Relaxed structures: Fm-3m NaF(100) on P4/mmm K2PdCl4(001)

5 cells of NaF(100) on 1 of K2PdCl4(001), with [031] along [100]; the film is strained by −2.5% and −2.5% in the plane and +1.1% along its normal. The learned potential PET-MAD placed the film on the substrate, for up to three pairs of terminations. DFT then relaxed up to 6 Å on each side of the interface, with the rest of the substrate held and the rest of the film rigid, and the same atoms of each slab alone.

The interface (20 Cl, 40 F, 10 K, 40 Na and 5 Pd atoms), relaxed in r2SCAN+rVV10:
115
Lattice="7.0043 0 0 0 7.0043 0 0 0 51.2" pbc="T T F"
K 0.012 3.504 6.723
Cl 1.639 1.634 8.426
Cl 5.358 1.631 8.406
Cl 1.641 5.364 8.433
Cl 5.36 5.363 8.421
Pd 7.002 7.001 8.463
K 3.504 0.002 10.387
K 7.001 3.503 10.493
Pd 0 0 12.459
Cl 1.637 1.637 12.459
Cl 5.367 1.637 12.459
Cl 1.637 5.367 12.459
Cl 5.367 5.367 12.459
K 3.502 0 14.465
K 0 3.502 14.465
Pd 0 0 16.47
Cl 1.637 1.637 16.47
Cl 5.367 1.637 16.47
Cl 1.637 5.367 16.47
Cl 5.367 5.367 16.47
K 3.502 0 18.476
K 0 3.502 18.476
Pd 0 0 20.482
Cl 1.637 1.637 20.482
Cl 5.367 1.637 20.482
Cl 1.637 5.367 20.482
Cl 5.367 5.367 20.482
K 3.493 6.999 22.438
K 7.002 3.501 22.527
Cl 1.607 1.641 24.494
Cl 5.39 1.668 24.499
Cl 1.581 5.319 24.541
Cl 5.363 5.346 24.479
Pd 6.988 6.995 24.492
K 3.494 0.003 26.041
Na 5.493 2.978 28.109
Na 1.278 4.38 28.099
Na 6.898 0.179 28.173
F 4.727 0.84 28.239
F 2.06 6.504 28.235
F 0.564 2.277 28.321
F 3.389 3.685 28.327
F 6.204 5.089 28.323
Na 2.64 1.651 28.427
Na 4.136 5.705 28.515
F 6.888 0.177 30.575
Na 4.801 0.89 30.606
F 2.681 1.567 30.648
Na 0.563 2.293 30.591
F 5.472 2.983 30.593
Na 3.385 3.674 30.64
F 1.304 4.38 30.594
Na 6.217 5.066 30.605
Na 1.972 6.473 30.604
F 4.093 5.788 30.688
Na 6.888 0.177 32.911
F 4.791 0.882 32.932
Na 2.684 1.573 32.933
F 0.582 2.279 32.922
Na 5.488 2.982 32.92
F 3.387 3.676 32.943
Na 1.289 4.377 32.92
F 6.195 5.079 32.928
Na 4.09 5.783 32.946
F 1.981 6.478 32.932
F 6.889 0.177 35.241
Na 4.788 0.877 35.241
F 2.687 1.577 35.241
Na 0.586 2.278 35.241
F 5.488 2.978 35.241
Na 3.387 3.679 35.241
F 1.286 4.379 35.241
Na 6.189 5.08 35.241
F 4.088 5.78 35.241
Na 1.986 6.48 35.241
Na 6.889 0.177 37.538
F 4.788 0.877 37.538
Na 2.687 1.577 37.538
F 0.586 2.278 37.538
Na 5.488 2.978 37.538
F 3.387 3.679 37.538
Na 1.286 4.379 37.538
F 6.189 5.08 37.538
Na 4.088 5.78 37.538
F 1.986 6.48 37.538
F 6.889 0.177 39.836
Na 4.788 0.877 39.836
F 2.687 1.577 39.836
Na 0.586 2.278 39.836
F 5.488 2.978 39.836
Na 3.387 3.679 39.836
F 1.286 4.379 39.836
Na 6.189 5.08 39.836
F 4.088 5.78 39.836
Na 1.986 6.48 39.836
Na 6.895 0.18 42.15
F 4.795 0.881 42.142
Na 2.693 1.581 42.15
F 0.593 2.282 42.142
Na 5.495 2.982 42.15
F 3.394 3.683 42.142
Na 1.292 4.383 42.15
F 6.196 5.084 42.142
Na 4.094 5.784 42.15
F 1.993 6.485 42.142
Na 4.789 0.876 44.441
Na 0.586 2.277 44.441
Na 3.388 3.677 44.441
Na 6.19 5.078 44.441
Na 1.987 6.479 44.441
F 6.891 0.176 44.483
F 2.688 1.577 44.483
F 5.49 2.978 44.483
F 1.287 4.379 44.483
F 4.089 5.78 44.483

The strained slab of Fm-3m NaF(100) alone (40 F and 40 Na atoms), relaxed in r2SCAN+rVV10:
80
Lattice="7.0043 0 0 0 7.0043 0 0 0 30.24" pbc="T T F"
F 4.789 0.875 7.037
F 0.586 2.275 7.036
F 3.388 3.676 7.038
F 6.189 5.078 7.037
F 1.987 6.478 7.038
Na 6.89 0.174 7.052
Na 2.688 1.573 7.056
Na 5.49 2.976 7.051
Na 1.286 4.376 7.053
Na 4.087 5.779 7.057
F 6.889 0.175 9.358
Na 4.788 0.876 9.355
F 2.686 1.575 9.359
Na 0.585 2.275 9.352
F 5.489 2.976 9.358
Na 3.387 3.676 9.355
F 1.286 4.376 9.358
Na 6.189 5.078 9.352
F 4.088 5.778 9.359
Na 1.986 6.477 9.356
Na 6.889 0.175 11.668
F 4.788 0.876 11.669
Na 2.686 1.575 11.67
F 0.585 2.276 11.669
Na 5.489 2.977 11.667
F 3.388 3.677 11.668
Na 1.286 4.376 11.668
F 6.189 5.078 11.668
Na 4.088 5.779 11.671
F 1.986 6.478 11.669
F 6.889 0.175 13.979
Na 4.788 0.875 13.979
F 2.687 1.576 13.979
Na 0.586 2.276 13.979
F 5.488 2.977 13.979
Na 3.387 3.677 13.979
F 1.286 4.378 13.979
Na 6.189 5.078 13.979
F 4.088 5.778 13.979
Na 1.986 6.479 13.979
Na 6.889 0.175 16.276
F 4.788 0.875 16.276
Na 2.687 1.576 16.276
F 0.586 2.276 16.276
Na 5.488 2.977 16.276
F 3.387 3.677 16.276
Na 1.286 4.378 16.276
F 6.189 5.078 16.276
Na 4.088 5.778 16.276
F 1.986 6.479 16.276
F 6.889 0.175 18.573
Na 4.788 0.875 18.573
F 2.687 1.576 18.573
Na 0.586 2.276 18.573
F 5.488 2.977 18.573
Na 3.387 3.677 18.573
F 1.286 4.378 18.573
Na 6.189 5.078 18.573
F 4.088 5.778 18.573
Na 1.986 6.479 18.573
Na 6.895 0.179 20.887
F 4.795 0.88 20.879
Na 2.693 1.58 20.887
F 0.593 2.281 20.879
Na 5.495 2.98 20.887
F 3.394 3.682 20.879
Na 1.292 4.381 20.887
F 6.196 5.082 20.879
Na 4.094 5.782 20.887
F 1.993 6.483 20.879
F 6.891 0.175 23.22
Na 4.789 0.874 23.179
F 2.688 1.576 23.22
Na 0.586 2.275 23.179
F 5.49 2.977 23.22
Na 3.388 3.676 23.179
F 1.287 4.377 23.22
Na 6.19 5.077 23.179
F 4.089 5.778 23.22
Na 1.987 6.477 23.179
